Relaxed structures: Sb(0001) on Al2O3(100) (β-gallia structure)

The metal film is strained to fit the substrate, and the learned potential PET-MAD placed it. DFT then relaxed the substrate's upper half and the film's two nearest planes, with the rest of the film rigid.

The strained film alone (36 Sb atoms), relaxed in r2SCAN+rVV10:
36
Lattice="-8.7145 0 0 -2.9048 -11.2227 0 0 0 33.3536" pbc="T T F"
Sb -2.466 -8.055 18.611
Sb -6.805 -8.047 18.619
Sb -8.754 -4.341 18.606
Sb -4.4 -4.313 18.643
Sb -6.302 -0.538 18.605
Sb -2 -0.535 18.622
Sb -9.041 -9.285 20.132
Sb -6.629 -5.563 20.146
Sb -2.265 -5.569 20.138
Sb -8.558 -1.813 20.071
Sb -4.204 -1.808 20.136
Sb -4.683 -9.287 20.152
Sb -11.163 -10.511 22.489
Sb -6.806 -10.511 22.489
Sb -8.743 -6.77 22.489
Sb -4.385 -6.77 22.489
Sb -6.322 -3.029 22.489
Sb -1.965 -3.029 22.489
Sb -6.645 -8.017 23.999
Sb -2.288 -8.017 23.999
Sb -8.581 -4.276 23.999
Sb -4.224 -4.276 23.999
Sb -6.161 -0.535 23.999
Sb -1.803 -0.535 23.999
Sb -8.904 -9.264 26.27
Sb -4.547 -9.264 26.27
Sb -6.483 -5.523 26.27
Sb -2.126 -5.523 26.27
Sb -8.42 -1.782 26.27
Sb -4.063 -1.782 26.27
Sb -11.163 -10.511 27.78
Sb -6.806 -10.511 27.78
Sb -8.743 -6.77 27.78
Sb -4.385 -6.77 27.78
Sb -6.322 -3.029 27.78
Sb -1.965 -3.029 27.78

The substrate's slab alone (48 Al and 72 O atoms), relaxed in r2SCAN+rVV10:
120
Lattice="-8.7145 0 0 -2.9048 -11.2227 0 0 0 33.3536" pbc="T T F"
O -8.714 -10.984 5.529
O -5.81 -10.984 5.529
O -2.905 -10.984 5.529
O -8.714 -8.537 5.5
O -5.81 -8.537 5.5
O -2.905 -8.537 5.5
O -8.715 -5.373 5.529
O -5.81 -5.373 5.529
O -2.905 -5.373 5.529
O -8.714 -2.925 5.5
O -5.81 -2.925 5.5
O -2.905 -2.925 5.5
Al -10.167 -9.756 5.748
Al -7.262 -9.756 5.748
Al -4.357 -9.756 5.748
Al -7.262 -4.144 5.748
Al -4.357 -4.144 5.748
Al -1.452 -4.144 5.748
Al -8.715 -6.962 6.349
Al -5.81 -6.962 6.349
Al -2.905 -6.962 6.349
Al -8.715 -1.35 6.349
Al -5.81 -1.35 6.349
Al -2.905 -1.35 6.349
O -10.167 -6.982 7.364
O -7.262 -6.982 7.364
O -4.357 -6.982 7.364
O -7.262 -1.371 7.364
O -4.357 -1.371 7.364
O -1.453 -1.371 7.364
O -10.167 -9.726 7.562
O -7.262 -9.726 7.562
O -4.357 -9.726 7.562
O -7.262 -4.115 7.562
O -4.357 -4.115 7.562
O -1.453 -4.115 7.562
Al -8.715 -9.764 8.522
Al -5.81 -9.764 8.522
Al -2.905 -9.764 8.522
Al -8.715 -4.153 8.522
Al -5.81 -4.153 8.522
Al -2.905 -4.153 8.522
Al -10.167 -6.885 9.262
Al -7.262 -6.885 9.262
Al -4.357 -6.885 9.262
O -8.714 -5.707 9.298
O -5.81 -5.707 9.298
O -2.905 -5.707 9.298
Al -7.262 -1.273 9.262
Al -4.357 -1.273 9.262
Al -1.452 -1.273 9.262
O -8.714 -0.096 9.298
O -5.81 -0.096 9.298
O -2.905 -0.096 9.298
O -8.714 -8.24 9.437
O -5.81 -8.24 9.437
O -2.905 -8.24 9.437
O -8.714 -2.629 9.437
O -5.81 -2.629 9.437
O -2.905 -2.629 9.437
O -10.167 -7.058 11.191
O -7.262 -7.058 11.191
O -4.357 -7.058 11.191
O -7.262 -1.447 11.191
O -4.357 -1.447 11.191
O -1.453 -1.447 11.191
O -10.167 -9.569 11.305
O -7.263 -9.569 11.305
O -4.358 -9.569 11.305
O -7.263 -3.957 11.305
O -4.358 -3.957 11.305
O -1.453 -3.957 11.305
Al -8.715 -8.399 11.384
Al -5.81 -8.399 11.384
Al -2.906 -8.399 11.384
Al -8.715 -2.787 11.384
Al -5.81 -2.787 11.384
Al -2.905 -2.787 11.384
Al -10.167 -11.128 12.082
Al -7.262 -11.128 12.082
Al -4.357 -11.128 12.082
Al -7.262 -5.516 12.082
Al -4.357 -5.516 12.082
Al -1.452 -5.516 12.082
O -8.714 -11.165 13.048
O -5.809 -11.165 13.048
O -2.905 -11.165 13.048
O -8.714 -5.554 13.048
O -5.809 -5.554 13.048
O -2.905 -5.554 13.048
O -8.715 -8.307 13.268
O -5.81 -8.307 13.268
O -2.905 -8.307 13.268
O -8.715 -2.696 13.268
O -5.81 -2.696 13.268
O -2.905 -2.696 13.268
Al -10.167 -8.325 14.28
Al -7.263 -8.325 14.28
Al -4.358 -8.325 14.28
Al -7.263 -2.714 14.28
Al -4.358 -2.714 14.28
Al -1.453 -2.714 14.28
Al -8.715 -11.141 14.864
Al -5.81 -11.141 14.864
Al -2.905 -11.141 14.864
Al -8.715 -5.53 14.864
Al -5.81 -5.53 14.864
Al -2.905 -5.53 14.864
O -10.167 -9.915 15.093
O -7.262 -9.915 15.093
O -4.357 -9.915 15.093
O -10.167 -6.748 15.118
O -7.262 -6.748 15.118
O -4.357 -6.748 15.118
O -7.262 -4.303 15.093
O -4.357 -4.303 15.093
O -1.453 -4.303 15.093
O -7.262 -1.137 15.118
O -4.357 -1.137 15.118
O -1.453 -1.137 15.118

The strained film alone (36 Sb atoms), relaxed in r2SCAN+rVV10:
36
Lattice="-8.7145 0 0 -2.9048 -11.2227 0 0 0 33.3536" pbc="T T F"
Sb -6.816 -8.042 17.355
Sb -2.459 -8.042 17.355
Sb -8.752 -4.301 17.355
Sb -4.395 -4.301 17.355
Sb -6.332 -0.56 17.355
Sb -1.975 -0.56 17.355
Sb -9.044 -9.291 18.86
Sb -4.687 -9.291 18.86
Sb -6.623 -5.55 18.86
Sb -2.266 -5.55 18.86
Sb -8.56 -1.809 18.86
Sb -4.203 -1.809 18.86
Sb -11.176 -10.51 21.172
Sb -6.819 -10.51 21.172
Sb -8.755 -6.769 21.172
Sb -4.398 -6.769 21.172
Sb -6.334 -3.028 21.172
Sb -1.977 -3.028 21.172
Sb -6.657 -8.016 22.682
Sb -2.3 -8.016 22.682
Sb -8.594 -4.275 22.682
Sb -4.237 -4.275 22.682
Sb -6.173 -0.534 22.682
Sb -1.816 -0.534 22.682
Sb -8.917 -9.263 24.953
Sb -4.559 -9.263 24.953
Sb -6.496 -5.522 24.953
Sb -2.139 -5.522 24.953
Sb -8.432 -1.781 24.953
Sb -4.075 -1.781 24.953
Sb -11.176 -10.51 26.463
Sb -6.819 -10.51 26.463
Sb -8.755 -6.769 26.463
Sb -4.398 -6.769 26.463
Sb -6.334 -3.028 26.463
Sb -1.977 -3.028 26.463
